Relaxed structures from a DFT study of these cases:
- an O vacancy with added NH near the interface of amorphous HfO2 on amorphous In3GaZn2O8
- an O vacancy near the interface of amorphous HfO2 on amorphous In3GaZn2O8

They can include metastable forms and reference structures, such as a clean host or a free molecule. Learned potentials proposed many of the starting structures, and made any amorphous part.

A periodic cell (Ga10HHf40In30NO159Zn20, charge +1, net moment 1 μB), relaxed in HSE06:
261
Lattice="11 0 0 0 11 0 0 0 26.6804" pbc="T T T"
O 4.348 5.785 0.335
In 1.72 9.246 0.276
O 5.051 0.031 0.539
O 3.479 8.29 0.727
Ga 0.832 4.08 0.762
O 10.509 5.398 0.925
In 9.645 1.826 0.953
Zn 5.048 1.891 1.102
O 0.41 7.787 1.132
O 7.027 5.316 1.431
Zn 6.902 7.401 1.426
O 7.425 9.668 1.474
O 8.857 7.358 1.582
In 9.606 9.403 1.789
In 1.893 0.95 1.933
O 0.594 2.597 1.921
O 0.691 10.221 1.904
O 1.94 5.072 1.973
In 4.849 9.523 1.965
In 3.653 6.534 2.109
Zn 7.201 0.421 2.272
In 8.892 5.276 2.346
O 3.55 2.162 2.434
Zn 5.912 4.141 2.421
Ga 0.727 6.458 2.413
O 9.225 0.418 2.475
O 6.43 2.292 2.5
O 9.17 3.22 2.78
O 5.375 7.632 2.767
O 3.104 10.414 2.921
Zn 3.007 3.826 3.273
O 2.11 7.36 3.283
O 4.595 5.042 3.448
O 5.76 10.713 3.556
O 10.491 5.955 3.67
In 1.52 9.256 3.687
Zn 4.202 0.856 3.831
Zn 7.75 2.448 3.937
O 10.24 9.099 3.883
In 10.978 3.367 4.016
O 7.895 5.639 4.244
O 0.635 1.292 4.306
In 9.925 0.121 4.497
In 5.741 6.585 4.66
In 9.211 7.394 4.655
O 1.828 3.985 4.763
O 7.988 0.676 4.918
O 7.254 8.097 4.901
In 6.607 9.938 5.328
O 3.425 1.314 5.487
O 7.033 3.113 5.644
O 9.764 3.617 5.68
O 3.799 6.902 5.685
O 1.817 9.32 5.743
Ga 8.074 4.66 5.844
In 1.486 1.113 6.238
In 2.568 5.259 6.214
O 6.298 5.518 6.349
O 4.71 9.7 6.327
O 10.602 0.024 6.52
O 9.879 7.906 6.541
Ga 3.312 8.467 6.508
Ga 4.216 0.398 6.871
In 7.618 1.452 6.863
Zn 5.486 3.623 6.852
Zn 0.276 9.165 6.957
O 7.388 10.4 7.229
O 5.549 1.57 7.344
O 3.8 4.243 7.483
O 8.792 5.293 7.45
O 0.988 5.49 7.483
In 10.534 3.958 7.686
O 2.719 0.294 7.921
O 0.785 2.224 7.908
Ga 9.146 7.02 7.928
O 8.936 2.236 8.186
Zn 6.36 6.047 8.171
O 2.779 8.114 8.243
In 10.268 0.571 8.555
O 7.537 7.536 8.736
O 6.306 4.089 8.802
O 0.417 9.753 8.858
Zn 1.453 6.71 8.961
In 7.012 9.594 9.083
Zn 5.368 1.31 9.272
Zn 2.119 1.917 9.309
O 10.4 7.017 9.284
In 4.281 4.472 9.521
In 2.553 9.768 9.529
O 5.058 10.396 9.602
O 8.97 10.1 9.744
In 7.967 3.387 9.829
O 10.014 4.227 9.785
O 5.256 6.426 9.832
O 3.966 2.455 9.873
O 7.036 1.453 10.209
O 2.644 5.664 10.234
Ga 10.467 8.794 10.258
O 10.461 1.204 10.502
O 2.303 0.448 10.731
O 1.306 8.059 10.712
Ga 9.792 5.899 10.769
In 6.976 7.017 11.012
O 1.655 3.003 11.14
In 3.754 7.177 11.134
O 8.007 5.253 11.164
O 6.656 9.041 11.184
In 8.614 0.591 11.297
O 9.14 7.66 11.311
H 6.099 1.346 11.469
O 3.558 9.151 11.51
Ga 5.167 10.074 11.54
In 10.649 3.038 11.583
Zn 0.753 0.36 11.838
O 8.619 2.716 11.834
In 3.46 1.974 11.888
O 4.022 4.08 12.129
In 2.02 4.816 12.105
O 10.748 9.693 12.06
O 5.461 0.969 12.165
O 10.877 5.257 12.156
O 5.369 6.775 12.558
In 1.29 8.329 12.786
Zn 8.069 4.176 12.935
In 9.086 8.794 13.074
O 8.057 10.731 13.066
O 10.859 1.482 13.155
O 2.578 6.609 13.159
Ga 4.957 5.113 13.305
O 2.663 1.047 13.562
O 5.206 9.949 13.595
N 6.413 4.068 13.814
O 1.221 3.932 13.933
O 10.671 7.511 13.858
Zn 5.846 8.106 13.964
O 7.7 7.772 14.113
Hf 6.415 0.435 14.327
Zn 3.367 10.39 14.341
O 9.212 4.63 14.429
Hf 10.98 5.602 14.373
O 2.234 8.793 14.621
Zn 9.809 0.727 14.721
Hf 1.191 2.039 14.694
O 5.238 1.944 15.128
O 4.314 5.346 15.051
Hf 3.13 7.037 15.355
O 0.513 10.968 15.406
O 8.108 0.457 15.461
O 10.435 2.456 15.648
Zn 8.308 6.756 15.578
O 4.891 8.04 15.657
O 1.488 5.933 15.806
Hf 5.8 3.922 15.868
O 2.459 2.356 16.241
O 5.852 10.752 16.174
O 10.02 5.978 16.257
O 3.127 10.711 16.295
Hf 9.267 3.891 16.441
O 6.972 5.468 16.376
O 7.48 2.832 16.452
Hf 1.369 9.753 16.712
Hf 4.326 1.204 16.872
O 7.659 7.948 17.087
O 2.477 7.851 17.245
Hf 5.826 8.932 17.22
Hf 7.817 0.962 17.388
O 4.578 3.405 17.373
O 10.805 8.31 17.401
O 0.166 4.129 17.587
Hf 0.658 6.426 17.644
O 9.496 10.715 17.71
Hf 2.056 3.33 17.919
O 8.671 4.694 18.218
O 5.945 1.285 18.328
O 9.275 2.112 18.268
Hf 7.119 6.041 18.358
O 5.32 7.397 18.433
Hf 9.059 8.836 18.371
O 4.515 9.907 18.534
O 7.233 10.051 18.528
O 1.306 10.694 18.498
O 3.37 1.865 18.692
O 2.196 5.206 18.712
O 0.92 2.169 19.143
Hf 10.514 0.596 19.261
O 5.998 4.799 19.274
Hf 10.092 3.712 19.445
Hf 3.652 8.166 19.434
Hf 5.248 3.001 19.473
O 10.713 5.904 19.511
O 8.365 7.213 19.519
O 1.545 7.751 19.77
O 10.039 9.508 20.022
Hf 5.905 10.707 20.048
Hf 2.514 0.695 20.127
O 6.845 2.457 20.517
Hf 1.557 5.807 20.643
O 4.535 1.051 20.746
O 9.854 1.977 20.72
O 8.73 4.523 20.726
O 3.659 6.566 20.669
O 2.738 9.738 20.771
O 5.08 9.036 20.918
O 0.654 0.211 21.027
O 0.505 4.026 21.049
O 4.32 3.706 21.164
Hf 9.325 6.358 21.154
Hf 0.726 9.094 21.213
O 7.335 10.642 21.391
O 2.32 1.952 21.74
O 0.131 7.002 21.889
Hf 7.516 3.503 22.006
Hf 0.336 2.176 22.1
O 8.067 7.618 22.114
Hf 4.41 5.508 22.256
O 6.429 5.22 22.392
O 2.277 5.655 22.544
Hf 3.915 9.156 22.624
Hf 4.173 2.165 22.677
Hf 8.231 9.533 22.676
O 1.98 8.579 22.843
O 10.245 9.413 22.812
O 4.217 0.053 23.136
O 8.874 5.365 23.081
O 6.215 2.374 23.264
O 8.915 2.628 23.29
O 4.812 7.387 23.284
O 0.61 0.696 23.733
O 4.051 4.059 23.651
O 0.443 3.271 23.834
Hf 7.283 6.593 23.809
Hf 1.363 6.878 23.833
O 7.3 8.653 24.273
O 8.632 10.92 24.258
O 3.226 1.842 24.582
Hf 9.728 4.227 24.565
Hf 7.552 1.71 24.68
Hf 10.529 10.263 24.7
O 6.149 0.205 24.95
O 10.949 5.924 24.918
O 3.764 9.215 24.858
O 5.771 5.816 25.006
O 2.824 6.316 25.053
Hf 4.14 0.131 25.279
Hf 1.182 1.915 25.271
O 0.601 8.518 25.254
O 8.048 3.513 25.494
O 8.435 6.248 25.487
Hf 3.851 4.35 25.617
Hf 4.504 7.402 25.598
Hf 7.308 9.9 26.077
O 10.861 0.585 26.204
O 10.601 3.132 26.215
O 9.311 9.159 26.226
O 2.169 3.522 26.296
Zn 6.768 4.694 26.307
O 5.272 3.208 26.419
Hf 10.041 7.12 26.37
O 2.386 0.3 26.515
O 7.961 0.968 26.637
O 6.054 8.313 26.56

A periodic cell (Ga10HHf40In30NO159Zn20), relaxed in HSE06:
261
Lattice="11 0 0 0 11 0 0 0 26.6804" pbc="T T T"
O 4.339 5.782 0.326
In 1.716 9.242 0.266
O 5.039 0.032 0.533
O 3.477 8.289 0.719
Ga 0.83 4.078 0.754
O 10.506 5.395 0.919
In 9.638 1.827 0.957
Zn 5.063 1.89 1.11
O 0.406 7.786 1.118
O 7.03 5.313 1.429
Zn 6.9 7.4 1.422
O 7.424 9.674 1.468
O 8.854 7.359 1.565
In 9.607 9.402 1.792
In 1.9 0.945 1.932
O 0.599 2.592 1.913
O 0.695 10.217 1.896
O 1.938 5.07 1.966
In 4.848 9.525 1.962
In 3.658 6.531 2.105
Zn 7.211 0.419 2.298
O 3.557 2.158 2.436
Zn 5.935 4.14 2.446
In 8.895 5.278 2.355
Ga 0.73 6.463 2.402
O 9.229 0.416 2.482
O 6.443 2.293 2.514
O 9.171 3.217 2.774
O 5.376 7.633 2.757
O 3.106 10.414 2.924
Zn 3.021 3.824 3.272
O 2.114 7.367 3.264
O 4.602 5.046 3.445
O 5.762 10.714 3.55
O 10.487 5.986 3.656
In 1.518 9.258 3.692
Zn 4.202 0.849 3.85
O 10.243 9.107 3.883
Zn 7.762 2.451 3.974
In 0 3.357 4.005
O 7.888 5.641 4.242
O 0.647 1.287 4.31
In 9.925 0.126 4.523
In 5.754 6.594 4.664
In 9.218 7.4 4.67
O 1.845 4 4.757
O 7.994 0.691 4.946
O 7.262 8.113 4.868
In 6.614 9.95 5.328
O 3.452 1.322 5.507
O 9.796 3.691 5.639
O 7.059 3.111 5.686
O 3.815 6.92 5.67
O 1.823 9.308 5.741
Ga 8.084 4.669 5.856
In 2.595 5.269 6.217
In 1.511 1.108 6.252
O 4.72 9.72 6.323
O 6.31 5.532 6.355
O 10.627 0.023 6.529
Ga 3.33 8.481 6.512
O 9.881 7.921 6.55
Ga 4.241 0.415 6.917
Zn 5.501 3.611 6.884
In 7.609 1.438 6.955
Zn 0.296 9.165 6.979
O 7.416 10.375 7.209
O 5.551 1.586 7.399
O 3.827 4.278 7.5
O 8.805 5.311 7.456
O 1.011 5.516 7.474
In 10.571 3.973 7.659
O 2.72 0.283 7.914
O 0.837 2.245 7.908
Ga 9.137 7.044 7.943
O 9.068 2.315 8.068
Zn 6.353 6.065 8.175
O 2.805 8.116 8.243
In 10.289 0.578 8.566
O 7.528 7.564 8.74
O 6.324 4.093 8.814
O 0.465 9.765 8.862
Zn 1.468 6.725 8.969
In 7.024 9.674 9.097
Zn 2.123 1.927 9.342
O 10.408 7.028 9.282
Zn 5.418 1.337 9.415
In 2.603 9.782 9.531
In 4.292 4.474 9.551
O 5.011 10.406 9.588
O 7.283 1.264 9.729
In 8.023 3.375 9.74
O 9.028 10.05 9.738
O 10.044 4.243 9.779
O 5.26 6.428 9.833
O 3.973 2.46 9.88
O 2.647 5.671 10.243
Ga 10.494 8.807 10.26
O 10.425 1.196 10.514
O 2.302 0.448 10.736
O 1.319 8.047 10.714
Ga 9.805 5.912 10.767
In 6.999 7.061 10.983
O 8.021 5.286 11.142
In 3.768 7.185 11.14
O 1.638 2.968 11.172
O 6.637 9.078 11.166
In 8.521 0.598 11.252
O 9.164 7.673 11.321
O 3.568 9.153 11.542
Ga 5.158 10.143 11.548
In 10.608 3.031 11.568
O 8.526 2.723 11.745
Zn 0.748 0.385 11.849
In 3.522 1.919 11.909
O 4.008 4.082 12.089
In 2.014 4.792 12.098
O 10.793 9.693 12.089
O 5.407 0.909 12.246
O 10.871 5.243 12.164
O 5.399 6.751 12.547
In 1.31 8.327 12.789
Zn 8.059 4.248 12.901
O 8.057 10.714 13.029
H 6.045 3.058 13.138
In 9.111 8.806 13.077
O 10.816 1.52 13.154
O 2.58 6.597 13.177
Ga 4.992 5.082 13.258
O 2.597 1.008 13.558
N 6.351 3.865 13.672
O 5.198 9.857 13.67
O 1.229 3.934 13.949
O 10.689 7.501 13.867
Zn 5.864 8.048 13.979
O 7.726 7.753 14.098
Hf 6.362 0.397 14.24
Zn 3.363 10.378 14.331
O 9.205 4.63 14.413
Hf 10.984 5.591 14.374
Zn 9.779 0.737 14.691
Hf 1.178 2.037 14.686
O 2.23 8.772 14.655
O 4.356 5.324 15.006
O 5.188 1.889 15.12
Hf 3.136 7.002 15.342
O 8.079 0.429 15.408
O 0.485 10.959 15.398
Zn 8.315 6.734 15.561
O 10.422 2.45 15.653
O 4.893 7.985 15.674
Hf 5.814 3.876 15.776
O 1.497 5.911 15.825
O 2.445 2.367 16.239
O 5.868 10.751 16.201
O 6.988 5.42 16.339
O 10.02 5.961 16.259
O 3.115 10.71 16.291
O 7.48 2.793 16.406
Hf 9.241 3.878 16.425
Hf 1.363 9.742 16.678
Hf 4.338 1.191 16.868
O 7.641 7.921 17.068
Hf 5.813 8.925 17.209
Hf 7.787 0.914 17.331
O 4.661 3.363 17.334
O 2.486 7.83 17.267
O 10.797 8.293 17.388
O 0.132 4.11 17.596
Hf 0.652 6.42 17.647
O 9.47 10.682 17.683
Hf 2.007 3.311 17.915
O 8.636 4.657 18.215
O 5.946 1.26 18.342
O 9.244 2.074 18.261
Hf 7.09 6.017 18.324
O 5.305 7.383 18.429
Hf 9.041 8.806 18.352
O 4.495 9.895 18.529
O 7.221 10.011 18.532
O 1.287 10.677 18.48
O 3.359 1.89 18.692
O 2.181 5.18 18.712
O 0.892 2.137 19.133
Hf 10.484 0.567 19.24
O 5.975 4.804 19.288
Hf 5.242 2.994 19.45
Hf 10.053 3.678 19.433
Hf 3.62 8.146 19.394
O 10.689 5.884 19.506
O 8.34 7.18 19.496
O 1.511 7.725 19.755
O 10.016 9.483 20.009
Hf 5.895 10.692 20.038
Hf 2.497 0.678 20.099
O 6.824 2.456 20.522
Hf 1.532 5.785 20.637
O 4.516 1.033 20.734
O 9.833 1.947 20.714
O 8.717 4.503 20.73
O 3.629 6.56 20.659
O 2.718 9.717 20.748
O 5.069 9.027 20.911
O 0.638 0.189 21.01
O 0.487 3.999 21.034
Hf 9.303 6.344 21.135
O 4.304 3.693 21.153
Hf 0.71 9.077 21.197
O 7.322 10.639 21.389
O 2.303 1.93 21.722
O 0.109 6.985 21.883
Hf 7.492 3.497 22.007
Hf 0.321 2.155 22.083
O 8.053 7.611 22.102
Hf 4.392 5.495 22.234
O 6.411 5.217 22.387
O 2.258 5.638 22.537
Hf 3.904 9.144 22.601
Hf 4.157 2.151 22.657
Hf 8.218 9.525 22.666
O 1.966 8.564 22.827
O 10.233 9.405 22.803
O 4.208 0.04 23.126
O 8.855 5.357 23.076
O 6.196 2.365 23.266
O 8.897 2.619 23.286
O 4.796 7.377 23.275
O 4.038 4.052 23.639
O 0.601 0.685 23.724
O 0.425 3.256 23.82
Hf 7.27 6.588 23.801
Hf 1.352 6.869 23.824
O 7.289 8.647 24.264
O 8.621 10.914 24.251
O 3.212 1.831 24.565
Hf 9.717 4.219 24.555
Hf 7.54 1.705 24.677
Hf 10.518 10.255 24.692
O 6.14 0.197 24.946
O 10.937 5.916 24.91
O 3.751 9.209 24.851
O 5.762 5.81 25.003
O 2.814 6.312 25.045
O 0.593 8.513 25.243
Hf 4.131 0.124 25.269
Hf 1.171 1.909 25.261
O 8.037 3.512 25.487
O 8.423 6.25 25.479
Hf 3.85 4.345 25.606
Hf 4.495 7.4 25.591
Hf 7.304 9.898 26.075
O 10.85 0.581 26.194
O 10.594 3.129 26.21
O 9.305 9.157 26.218
O 2.162 3.519 26.28
Zn 6.76 4.691 26.308
O 5.266 3.197 26.409
Hf 10.031 7.116 26.364
O 2.378 0.298 26.506
O 7.957 0.968 26.63
O 6.049 8.31 26.553

A periodic cell (Ga10Hf40In30O160Zn20), relaxed in r2SCAN:
260
Lattice="11 0 0 0 11 0 0 0 26.6804" pbc="T T T"
O 4.308 5.767 0.301
In 1.726 9.306 0.293
O 5.091 0.002 0.477
Ga 0.819 4.129 0.738
O 3.484 8.293 0.7
O 10.453 5.4 0.828
In 9.614 1.861 0.97
Zn 5.076 1.887 1.064
O 0.421 7.785 1.104
O 6.967 5.326 1.412
Zn 6.902 7.433 1.413
O 8.853 7.369 1.546
O 7.402 9.68 1.46
In 9.62 9.404 1.816
O 0.539 2.656 1.873
O 0.705 10.227 1.907
O 1.917 5.072 1.996
In 4.845 9.539 1.987
In 1.82 1 2.126
In 3.669 6.507 2.116
In 8.863 5.285 2.3
Zn 7.244 0.396 2.379
O 3.55 2.201 2.357
Ga 0.749 6.503 2.422
O 9.239 0.413 2.479
O 6.37 2.244 2.548
Zn 5.954 4.114 2.495
O 9.091 3.214 2.718
O 5.389 7.625 2.729
O 3.138 10.451 2.952
Zn 3.02 3.802 3.327
O 2.143 7.371 3.29
O 4.586 5.023 3.46
O 10.517 5.881 3.635
O 5.801 10.687 3.562
Zn 4.342 0.953 3.751
In 1.567 9.275 3.766
In 10.951 3.466 3.944
O 10.29 9.075 3.89
Zn 7.764 2.432 3.978
O 0.711 1.315 4.181
O 7.874 5.606 4.204
In 9.986 0.128 4.535
In 5.787 6.576 4.644
In 9.258 7.368 4.685
O 1.849 3.828 4.864
O 7.294 8.077 4.873
O 8.032 0.683 4.951
O 3.571 1.459 5.392
In 6.68 9.928 5.35
O 9.757 3.66 5.623
O 7.038 3.076 5.677
O 3.885 6.882 5.7
Ga 8.054 4.652 5.837
O 1.896 9.184 5.82
In 1.587 1.488 6.137
In 2.636 5.246 6.211
O 4.76 9.737 6.333
O 6.299 5.484 6.351
O 10.794 0.12 6.503
Ga 3.433 8.44 6.532
O 9.883 8 6.565
Ga 4.273 0.473 6.778
Zn 5.474 3.563 6.82
Zn 0.33 9.214 6.947
In 7.635 1.42 6.975
O 7.515 10.338 7.231
O 5.575 1.559 7.438
O 8.79 5.351 7.431
O 0.963 5.576 7.356
O 3.805 4.167 7.504
In 10.539 4.012 7.628
O 2.744 0.493 7.787
O 0.868 2.363 7.937
Ga 9.097 7.103 7.918
O 9.091 2.33 8.1
Zn 6.433 6.03 8.158
O 2.982 8.123 8.348
In 10.383 0.599 8.524
O 6.375 4.062 8.768
O 7.509 7.563 8.769
O 0.572 9.74 8.871
Zn 1.276 6.55 8.958
In 7.064 9.681 9.124
O 10.336 7.037 9.287
In 2.673 10.047 9.301
Zn 5.403 1.225 9.428
Zn 2.156 2.077 9.364
In 4.396 4.403 9.538
O 4.884 10.29 9.604
O 7.281 1.094 9.665
In 8.052 3.371 9.724
O 10.101 4.277 9.783
O 9.124 9.988 9.76
O 4.035 2.421 9.931
O 5.322 6.367 9.851
O 2.668 5.535 10.085
In 3.607 7.418 10.292
Ga 10.569 8.767 10.253
O 10.496 1.183 10.495
O 1.32 7.734 10.688
O 2.368 0.464 10.76
Ga 9.806 5.906 10.807
In 6.998 7.037 11.064
In 8.572 0.574 11.191
O 1.694 2.955 11.186
O 8.025 5.229 11.155
O 6.615 9.066 11.168
O 9.171 7.628 11.413
In 10.643 3.027 11.548
Ga 5.071 10.021 11.581
O 8.542 2.701 11.704
O 3.522 8.95 11.681
Zn 0.797 0.356 11.826
In 3.602 1.915 11.964
In 2.075 4.826 11.996
O 0.004 9.598 12.053
O 5.402 0.783 12.153
O 4.088 4.058 12.191
O 10.93 5.207 12.176
In 1.609 8.231 12.708
O 5.865 6.553 12.843
Zn 8.03 4.212 12.873
O 8.194 10.717 13.008
O 10.863 1.497 13.136
In 9.354 8.805 13.123
Ga 4.623 5.339 13.348
O 2.86 6.413 13.34
O 2.692 1.009 13.648
O 5.251 9.837 13.674
O 10.921 7.421 13.839
O 6.801 2.345 13.925
O 6.407 3.736 13.943
O 1.327 3.911 13.933
Zn 6.009 8.07 14.005
Hf 6.556 0.397 14.061
Zn 3.44 10.316 14.311
O 9.182 4.701 14.357
Hf 0.056 5.515 14.367
O 7.897 8.164 14.356
Zn 9.758 0.815 14.64
Hf 1.21 2.037 14.674
O 2.272 8.704 14.687
O 4.447 5.3 15.211
O 0.445 10.981 15.396
O 8.15 0.335 15.451
Zn 8.466 6.808 15.471
Hf 3.158 7.013 15.475
O 10.39 2.555 15.588
O 4.947 7.982 15.685
O 4.813 2.293 15.805
O 1.545 5.832 15.904
Hf 5.826 3.95 16.019
O 7.241 5.458 16.217
O 3.077 10.581 16.245
O 5.868 10.843 16.176
O 10.06 5.966 16.261
O 2.268 2.305 16.372
Hf 9.184 3.94 16.405
O 7.496 2.788 16.475
Hf 1.273 9.752 16.659
Hf 4.241 0.94 17.038
O 7.612 7.859 17.113
Hf 5.834 8.966 17.172
Hf 7.789 0.908 17.309
O 2.496 7.833 17.344
O 10.776 8.298 17.383
O 10.997 4.114 17.671
Hf 0.628 6.427 17.661
O 9.482 10.659 17.714
Hf 1.829 3.326 17.959
O 5.612 4.421 18.104
Hf 7.045 6.056 18.167
O 9.248 2.045 18.306
O 8.511 4.653 18.271
O 5.963 1.29 18.41
O 5.307 7.406 18.429
Hf 9.023 8.793 18.376
O 4.475 9.983 18.461
O 7.214 10.002 18.525
O 1.305 10.705 18.46
O 3.454 2.105 18.666
O 2.14 5.198 18.715
O 0.915 2.09 19.198
Hf 10.461 0.557 19.276
Hf 3.572 8.188 19.375
Hf 5.28 2.971 19.539
Hf 9.93 3.68 19.484
O 10.643 5.963 19.5
O 8.238 7.159 19.484
O 1.501 7.774 19.782
O 9.99 9.468 20.04
Hf 5.914 10.688 20.041
Hf 2.5 0.755 20.093
O 6.927 2.798 20.493
Hf 1.492 5.812 20.64
O 3.637 6.6 20.624
O 4.577 1.127 20.706
O 2.743 9.789 20.717
O 9.822 1.948 20.75
O 8.712 4.594 20.774
O 5.08 9.064 20.887
O 0.666 0.211 21.021
O 0.46 4.024 20.997
O 4.365 3.825 21.11
Hf 9.272 6.439 21.136
Hf 0.719 9.116 21.224
O 7.361 10.769 21.346
O 2.325 2.001 21.693
O 0.089 7.032 21.893
Hf 0.321 2.19 22.114
Hf 7.518 3.679 22.149
O 8.049 7.712 22.098
O 6.377 5.367 22.322
Hf 4.353 5.612 22.283
O 2.227 5.694 22.517
Hf 3.912 9.21 22.608
Hf 4.168 2.222 22.673
Hf 8.241 9.631 22.651
O 1.985 8.616 22.813
O 10.249 9.457 22.802
O 4.199 0.112 23.089
O 8.775 5.392 23.098
O 6.205 2.446 23.226
O 8.948 2.676 23.295
O 4.822 7.455 23.26
O 4.017 4.103 23.602
O 0.615 0.733 23.729
O 0.476 3.317 23.801
Hf 7.225 6.715 23.821
Hf 1.326 6.931 23.837
O 8.648 0.008 24.217
O 7.269 8.773 24.221
O 3.241 1.909 24.552
Hf 9.759 4.238 24.563
Hf 7.54 1.752 24.693
Hf 10.512 10.294 24.72
O 3.769 9.254 24.826
O 6.139 0.262 24.891
O 10.902 5.967 24.871
O 5.725 5.824 24.959
O 2.808 6.345 24.991
O 0.596 8.547 25.233
Hf 4.128 0.172 25.267
Hf 1.19 1.916 25.302
O 8.023 3.593 25.451
O 8.366 6.392 25.474
Hf 3.861 4.33 25.592
Hf 4.465 7.428 25.618
Hf 7.263 9.954 26.088
O 10.853 0.59 26.214
O 10.586 3.123 26.157
O 9.277 9.208 26.195
O 5.297 3.154 26.312
O 2.148 3.575 26.261
Zn 6.736 4.738 26.293
Hf 10.012 7.165 26.352
O 2.388 0.353 26.458
O 6.081 8.287 26.484
O 7.939 1.015 26.608
